Relaxed structures from a DFT study of interstitial H near the interface of Al2O3 on Al0.25Ga0.75N(0001)

They can include metastable forms and reference structures, such as a clean host or a free molecule. Learned potentials proposed many of the starting structures, and made any amorphous part.

A periodic cell (Al71Ga56H5N75O79, net moment 1 μB), relaxed in HSE06:
286
Lattice="11.4785 0 0 -0.4415 11.47 0 -0.3357 -0.4538 23.5157" pbc="T T T"
N 3.477 0.893 0.008
N 5.562 3.187 0.037
N 8.709 2.406 0.149
N 2.515 4.006 0.111
N 10.936 4.802 0.108
N 7.828 5.503 0.064
N 0.788 10.1 0.057
N 0.342 1.691 0.197
N 4.696 6.299 0.198
N 6.906 8.602 0.179
N 3.933 9.338 0.246
N 6.52 0.172 0.314
N 1.72 7.09 0.275
N 10.026 7.853 0.318
N 9.1 10.93 0.32
Al 5.159 1.467 0.721
Ga 2.169 2.187 0.717
Ga 10.462 3.014 0.746
Ga 7.333 3.727 0.681
Ga 4.305 4.472 0.759
Ga 1.207 5.262 0.796
Ga 9.557 6.009 0.8
Ga 6.524 6.773 0.773
Al 3.472 7.583 0.84
Ga 0.34 8.361 0.845
Ga 2.552 10.632 0.752
Ga 10.941 11.348 0.801
Al 8.268 0.726 0.876
Ga 8.652 9.102 0.891
Al 5.65 9.844 0.855
N 5.154 1.402 2.666
N 2.137 2.178 2.693
N 10.499 2.979 2.699
N 7.381 3.735 2.682
N 4.298 4.499 2.719
N 1.223 5.311 2.749
N 6.505 6.809 2.729
N 3.382 7.571 2.727
N 5.643 9.9 2.741
N 2.535 10.678 2.714
N 10.931 11.38 2.744
N 8.225 0.692 2.754
N 9.595 6.023 2.755
N 0.376 8.317 2.786
N 8.707 9.1 2.808
Al 6.486 0.192 3.331
Al 3.427 0.94 3.329
Ga 0.349 1.706 3.346
Ga 8.718 2.485 3.346
Ga 5.621 3.202 3.311
Ga 2.533 3.985 3.335
Ga 7.814 5.513 3.347
Ga 4.736 6.292 3.343
Ga 3.851 9.376 3.34
Ga 10.933 4.757 3.37
Al 1.665 7.054 3.365
Ga 10.051 7.816 3.374
Ga 6.936 8.589 3.398
Ga 0.792 10.126 3.389
Ga 9.146 10.899 3.386
N 6.507 0.189 5.234
N 3.391 0.907 5.248
N 0.298 1.731 5.304
N 8.768 2.486 5.306
N 5.629 3.222 5.271
N 2.529 3.986 5.288
N 10.912 4.717 5.33
N 7.796 5.555 5.302
N 4.78 6.324 5.3
N 1.649 7.045 5.264
N 10.019 7.849 5.326
N 6.973 8.574 5.35
N 3.825 9.398 5.292
N 0.809 10.138 5.335
N 9.156 10.85 5.339
Ga 8.271 0.691 5.919
Ga 5.163 1.437 5.896
Ga 2.083 2.201 5.935
Al 10.491 2.968 5.935
Ga 7.399 3.745 5.904
Ga 4.305 4.515 5.88
Ga 1.208 5.263 5.938
Ga 9.59 6.036 5.91
Al 6.515 6.817 5.9
Ga 3.414 7.591 5.903
Ga 0.332 8.338 5.926
Al 8.719 9.097 5.925
Ga 5.618 9.881 5.909
Al 2.536 10.642 5.915
Ga 11.373 -0.071 5.955
N 10.49 2.918 7.845
N 4.257 4.506 7.821
N 6.519 6.82 7.788
N 8.738 9.113 7.823
N 2.552 10.619 7.816
N -0.074 -0.039 7.915
N 8.273 0.72 7.882
N 5.152 1.453 7.851
N 2.048 2.237 7.914
N 7.423 3.715 7.856
N 1.24 5.237 7.914
N 9.606 6.023 7.851
N 3.42 7.633 7.855
N 0.335 8.327 7.874
N 5.573 9.892 7.859
Al 8.738 2.468 8.443
Ga 5.615 3.246 8.429
Ga 4.744 6.309 8.402
Ga 6.947 8.63 8.431
Ga 6.496 0.205 8.511
Ga 3.386 0.931 8.502
Al 0.319 1.701 8.533
Al 2.56 3.981 8.467
Ga 10.896 4.731 8.493
Ga 7.829 5.536 8.454
Ga 1.666 7.065 8.493
Ga 10.045 7.805 8.493
Al 3.841 9.389 8.454
Ga 0.794 10.106 8.526
Ga 9.178 10.901 8.502
N 8.773 2.518 10.322
N 4.754 6.288 10.322
N 3.833 9.419 10.348
N 5.592 3.281 10.365
N 2.641 3.991 10.378
N 7.798 5.558 10.403
N 10.05 7.77 10.439
N 6.922 8.711 10.367
N 6.46 0.217 10.49
N 3.359 0.901 10.473
N 0.295 1.694 10.485
N 10.871 4.717 10.464
N 1.68 7.041 10.465
N 0.833 10.056 10.491
N 9.2 10.895 10.46
Ga 7.391 3.739 10.902
Ga 1.226 5.214 10.879
Ga 6.487 6.879 10.945
Ga 5.115 1.525 11.024
Al 10.454 2.952 11.03
Al 4.371 4.571 10.973
Ga 3.479 7.603 10.962
Ga 8.734 9.113 10.992
Al 5.568 9.912 10.976
Ga 8.294 0.74 11.107
Ga 2.076 2.241 11.054
Ga 0.327 8.265 11.131
Al 2.537 10.608 11.096
Ga -0.072 -0.17 11.18
Ga 9.527 6.022 11.159
O 7.328 3.39 12.735
O 4.723 4.758 12.74
O 1.163 5.005 12.711
O 6.578 7.352 12.712
O 5.24 9.875 12.707
O 4.735 2.026 12.841
O 3.844 7.457 12.767
O 9.078 8.924 12.807
O 10.416 3.014 12.853
O 2.552 10.784 12.893
O 1.877 2.439 12.98
O 8.988 6.104 12.998
O 0.233 7.878 13.035
O -0.263 10.727 12.983
H 7.019 10.599 13.371
H 7.665 10.969 13.366
Al 8.139 7.634 13.545
Al 5.687 3.389 13.614
Al 8.765 2.873 13.714
Al 0.518 3.578 13.655
Al 5.282 8.276 13.686
Al 3.972 6.02 13.794
Al 0.834 6.381 13.777
Al 4.112 10.732 13.84
Al 10.567 9.181 13.933
Al 3.323 2.161 13.973
Al 1.124 11.143 14.172
O 8.701 1.28 14.53
O -0.369 5.368 14.59
O 2.396 6.164 14.656
O 6.951 8.55 14.743
O 5.549 0.382 14.794
O 4.146 3.532 14.838
Al 9.326 5.708 14.788
O 5.089 6.769 14.903
O 4.217 9.297 14.866
O 3.119 0.669 14.967
O 9.021 3.956 15.039
O 9.584 7.603 14.981
O 0.448 0.8 15.054
O 6.694 2.905 15.065
O 0.743 9.642 15.114
O 9.483 10.196 15.095
Al 10.169 0.454 15.218
Al 7.056 1.075 15.39
O 0.837 3.357 15.389
O 7.512 5.85 15.521
Al 8.008 9.539 15.809
Al 6.499 7.236 15.995
Al 7.497 4.134 16.168
Al 4.528 0.748 16.339
Al -0.129 4.742 16.319
Al 2.344 6.342 16.425
O 7.292 11.021 16.372
Al 0.539 1.934 16.541
Al 4.348 3.855 16.581
Al 4.015 9.023 16.557
O 10.288 1.306 16.733
O 2.5 8.094 16.734
O 9.736 5.693 16.806
Al 0.978 9.109 16.765
O 0.732 6.131 16.882
Al 9.631 7.474 16.902
O 6.162 1.329 17.002
O 7.977 8.182 16.965
O 3.819 2.256 17.123
O 5.926 4.412 17.221
O 5.299 7.939 17.213
O 3.264 5.106 17.286
O 10.795 8.777 17.292
O 3.949 10.66 17.288
O -0.215 3.412 17.542
O 8.483 3.705 17.657
Al 7.17 0.281 17.899
Al 9.605 2.386 17.934
O 1.498 1.328 17.981
O 1.553 9.808 18.351
Al 9.07 5.245 18.549
O 8.486 1.1 18.628
Al 3.256 2.236 18.799
O 9.713 7.112 18.85
Al 5.054 7.586 18.938
Al 5.878 4.548 19.041
Al 10.27 9.216 18.965
Al 1.511 -0.08 19.088
O 5.898 10.71 19.065
O 2.094 3.59 19.209
Al 2.917 5.22 19.239
O 8.674 10.02 19.214
Al 4.076 10.575 19.202
O -0.645 10.93 19.171
Al 0.264 3.366 19.326
O 4.638 5.923 19.295
O 3.729 8.737 19.251
O 1.676 6.566 19.355
O 3.385 0.528 19.458
O 10.545 2.064 19.465
O 4.773 3.199 19.521
O 10.631 4.843 19.488
Al 1.931 8.37 19.516
Al 9.834 0.396 19.558
O 7.515 5.121 19.567
Al -0.196 6.575 19.68
Al 7.096 9.611 19.718
O 6.476 8.023 19.803
O 0.104 8.43 19.945
O 1.57 -0.341 21.008
O 6.696 2.009 21.218
O 0.53 3.531 21.21
O 3.031 5.039 21.167
O 3.97 10.535 21.178
O 9.271 0.533 21.282
O 2.032 8.595 21.335
O 3.391 2.205 21.42
Al 5.207 2.861 21.412
O 5.775 4.684 21.418
O 10.794 6.29 21.446
Al 3.168 0.378 21.539
O 8.916 3.771 21.471
Al 7.571 5.049 21.507
O 7.217 9.681 21.489
O 7.998 6.847 21.599
O 4.803 7.562 21.591
O 10.007 9.201 21.616
Al 0.459 9.524 21.62
Al 2.223 3.557 21.742
Al 10.575 4.469 21.704
Al 6.605 7.998 21.749
Al 8.311 2.044 21.769
Al 4.451 5.816 21.846
Al 3.653 8.928 21.894
Al 9.61 7.463 22.006
Al 8.73 10.399 22.016
H 0 1.216 22.693
H 6.214 -0.302 22.806
H 1.354 6.661 22.772

A periodic cell (Al71Ga56H5N75O79, charge -1), relaxed in HSE06:
286
Lattice="11.4785 0 0 -0.4415 11.47 0 -0.3357 -0.4538 23.5157" pbc="T T T"
N 3.485 0.888 0.014
N 5.572 3.181 0.041
N 2.523 3.999 0.115
N 10.948 4.796 0.108
N 7.839 5.497 0.066
N 0.794 10.095 0.06
N 0.353 1.683 0.198
N 8.72 2.399 0.152
N 4.707 6.293 0.194
N 6.917 8.596 0.182
N 3.941 9.334 0.246
N 6.53 0.165 0.315
N 1.732 7.083 0.277
N 10.037 7.845 0.321
N 9.107 10.923 0.321
Al 5.168 1.459 0.725
Ga 2.179 2.18 0.723
Ga 10.474 3.008 0.747
Ga 7.343 3.72 0.684
Ga 4.315 4.468 0.76
Ga 1.218 5.255 0.801
Ga 9.569 6 0.803
Ga 6.533 6.765 0.774
Al 3.485 7.576 0.84
Ga 0.352 8.354 0.848
Ga 2.561 10.626 0.756
Ga 10.949 11.341 0.803
Al 8.278 0.719 0.879
Ga 8.662 9.093 0.893
Al 5.659 9.836 0.857
N 5.167 1.389 2.667
N 2.151 2.166 2.697
N 10.514 2.967 2.699
N 7.394 3.722 2.681
N 4.312 4.487 2.719
N 6.519 6.792 2.729
N 3.397 7.556 2.727
N 5.657 9.885 2.741
N 2.548 10.664 2.715
N 10.946 11.366 2.744
N 8.239 0.678 2.755
N 1.238 5.299 2.753
N 9.61 6.008 2.757
N 0.392 8.303 2.788
N 8.723 9.084 2.808
Al 6.499 0.176 3.335
Al 3.439 0.925 3.335
Ga 8.732 2.473 3.348
Ga 5.635 3.189 3.316
Ga 2.548 3.972 3.344
Ga 3.865 9.361 3.344
Ga 0.363 1.693 3.352
Ga 10.949 4.742 3.379
Ga 7.829 5.496 3.354
Ga 4.749 6.277 3.351
Al 1.681 7.04 3.373
Ga 10.068 7.8 3.38
Ga 6.951 8.572 3.4
Ga 0.808 10.111 3.397
Ga 9.163 10.883 3.387
N 6.525 0.165 5.231
N 3.405 0.886 5.248
N 0.316 1.712 5.306
N 8.787 2.47 5.301
N 5.646 3.201 5.269
N 2.549 3.968 5.293
N 10.933 4.698 5.335
N 7.814 5.529 5.305
N 4.796 6.301 5.307
N 1.669 7.027 5.27
N 10.041 7.825 5.328
N 6.993 8.547 5.346
N 3.841 9.376 5.29
N 0.831 10.117 5.339
N 9.181 10.824 5.334
Ga 8.295 0.669 5.909
Ga 5.178 1.415 5.899
Ga 2.101 2.183 5.947
Al 10.508 2.948 5.942
Ga 7.413 3.718 5.92
Ga 4.326 4.49 5.9
Ga 9.607 6.014 5.922
Al 6.534 6.79 5.907
Ga 3.434 7.573 5.92
Ga 0.353 8.318 5.941
Al 8.739 9.072 5.926
Ga 5.635 9.852 5.911
Al 2.558 10.621 5.929
Ga -0.082 -0.091 5.962
Ga 1.229 5.245 5.952
N 5.166 1.417 7.837
N 10.509 2.895 7.848
N 4.284 4.47 7.837
N 6.543 6.781 7.788
N 8.763 9.08 7.817
N 5.595 9.845 7.849
N 2.581 10.592 7.825
N -0.041 -0.064 7.915
N 8.312 0.693 7.852
N 2.065 2.221 7.915
N 7.437 3.676 7.867
N 1.262 5.218 7.923
N 9.625 5.996 7.86
N 3.444 7.61 7.868
N 0.358 8.306 7.886
Al 8.759 2.432 8.45
Ga 4.768 6.279 8.419
Ga 6.971 8.589 8.438
Ga 6.527 0.169 8.477
Ga 3.404 0.911 8.526
Al 0.34 1.679 8.542
Ga 5.629 3.188 8.473
Al 2.582 3.959 8.487
Ga 10.919 4.706 8.504
Ga 7.846 5.497 8.47
Ga 1.693 7.046 8.515
Ga 10.068 7.778 8.507
Al 3.868 9.365 8.489
Ga 0.829 10.086 8.55
Ga 9.208 10.868 8.49
N 8.791 2.454 10.328
N 4.779 6.25 10.327
N 6.541 0.157 10.385
N 5.602 3.187 10.405
N 2.657 3.98 10.396
N 7.822 5.494 10.414
N 6.961 8.641 10.363
N 3.868 9.4 10.39
N 9.241 10.852 10.431
N 3.329 0.89 10.468
N 0.302 1.675 10.488
N 10.892 4.686 10.47
N 1.706 7.026 10.483
N 10.077 7.737 10.452
N 0.872 10.035 10.511
Ga 7.397 3.669 10.91
Ga 1.247 5.201 10.895
Ga 8.301 0.658 11.021
Al 10.462 2.922 11.031
Al 4.407 4.521 10.997
Ga 6.512 6.822 10.972
Ga 3.518 7.571 11.006
Ga 8.755 9.082 10.993
Al 5.633 9.887 10.981
Ga 2.084 2.233 11.074
Ga 0.354 8.254 11.146
Ga -0.046 -0.194 11.174
Ga 5.108 1.382 11.164
Ga 9.546 5.986 11.168
Al 2.576 10.611 11.165
H 5.004 0.124 12.234
H 8.363 0.715 12.564
O 4.818 4.841 12.722
O 1.14 5.032 12.727
O 5.493 9.676 12.713
O 7.341 3.358 12.756
O 6.631 7.216 12.751
O 3.856 7.386 12.809
O 9.068 8.939 12.82
O 4.603 2.277 12.889
O 10.39 2.997 12.861
O 1.812 2.485 12.983
O 9.047 6.091 13.012
O -0.263 10.744 12.986
O 2.531 10.714 12.979
O 0.229 7.899 13.057
Al 5.691 3.479 13.607
Al 8.171 7.616 13.556
Al 4.296 10.692 13.636
Al 8.763 2.85 13.728
Al 0.476 3.605 13.669
Al 5.329 8.172 13.694
Al 0.818 6.401 13.797
Al 3.962 5.935 13.873
Al 10.575 9.226 13.928
Al 3.246 2.335 14.031
Al 1.148 11.188 14.188
O 8.641 1.295 14.623
O -0.368 5.348 14.614
O 2.361 6.198 14.692
O 5.492 0.398 14.764
Al 9.326 5.689 14.809
O 6.981 8.501 14.758
O 4.281 9.307 14.803
O 4.036 3.816 14.852
O 0.389 0.814 15.037
O 3.005 0.875 15.041
O 5.087 6.735 14.958
O 9.595 7.583 15.002
O 6.589 2.954 15.103
O 8.995 3.938 15.053
O 0.727 9.695 15.142
O 9.454 10.194 15.104
Al 10.127 0.449 15.249
Al 6.981 1.093 15.395
O 0.845 3.363 15.402
O 7.524 5.843 15.548
Al 7.99 9.524 15.823
Al 6.505 7.223 16.021
Al 7.474 4.138 16.188
Al 4.452 0.774 16.282
Al -0.114 4.744 16.344
Al 2.327 6.384 16.45
O 7.239 10.994 16.371
Al 0.541 1.923 16.526
Al 4.028 9.051 16.481
Al 4.341 3.948 16.599
O 2.502 8.135 16.725
O 10.293 1.281 16.774
O 9.742 5.682 16.828
Al 0.98 9.147 16.776
O 0.722 6.142 16.925
Al 9.642 7.47 16.904
O 6.115 1.32 16.998
O 7.986 8.177 16.996
O 3.831 2.333 17.111
O 5.294 7.973 17.215
O 5.922 4.468 17.263
O 3.255 5.176 17.343
O 10.803 8.778 17.308
O 3.91 10.674 17.253
O -0.222 3.405 17.549
O 8.47 3.702 17.672
Al 7.137 0.278 17.885
Al 9.591 2.381 17.939
O 1.5 1.34 17.984
O 1.553 9.824 18.375
O 8.461 1.09 18.623
Al 9.074 5.242 18.558
Al 3.263 2.255 18.781
O 9.72 7.111 18.866
Al 5.044 7.605 18.931
Al 10.268 9.216 18.973
Al 1.505 -0.064 19.099
Al 5.879 4.569 19.08
O 5.875 10.705 19.055
O 2.095 3.599 19.217
O 8.671 10.02 19.229
Al 4.051 10.58 19.165
O -0.65 10.935 19.18
Al 0.263 3.354 19.326
Al 2.912 5.237 19.254
O 4.639 5.945 19.343
O 3.721 8.745 19.273
O 1.674 6.58 19.38
O 3.385 0.547 19.451
O 10.524 2.064 19.475
O 4.776 3.208 19.539
O 10.636 4.838 19.504
Al 1.928 8.383 19.531
Al 9.817 0.391 19.552
O 7.528 5.125 19.588
Al -0.192 6.577 19.686
Al 7.083 9.618 19.715
O 6.47 8.026 19.805
O 0.102 8.439 19.96
O 1.57 -0.33 21.016
O 6.703 2.009 21.225
O 0.534 3.514 21.215
O 3.028 5.041 21.18
O 3.966 10.545 21.179
O 9.268 0.53 21.283
O 2.032 8.604 21.349
O 3.399 2.204 21.435
Al 5.211 2.857 21.416
O 5.784 4.684 21.42
Al 3.174 0.382 21.542
O 8.923 3.767 21.48
Al 7.582 5.049 21.517
O 10.803 6.289 21.453
O 7.209 9.686 21.489
O 8.003 6.851 21.606
O 4.808 7.571 21.606
O 10.006 9.201 21.626
Al 0.46 9.53 21.626
Al 2.228 3.552 21.745
Al 10.583 4.464 21.7
Al 6.608 8 21.749
Al 8.319 2.042 21.772
Al 4.457 5.822 21.835
Al 3.658 8.938 21.891
Al 9.617 7.461 22.01
Al 8.727 10.396 22.015
H 0.014 1.208 22.695
H 6.222 -0.309 22.807
H 1.364 6.652 22.774
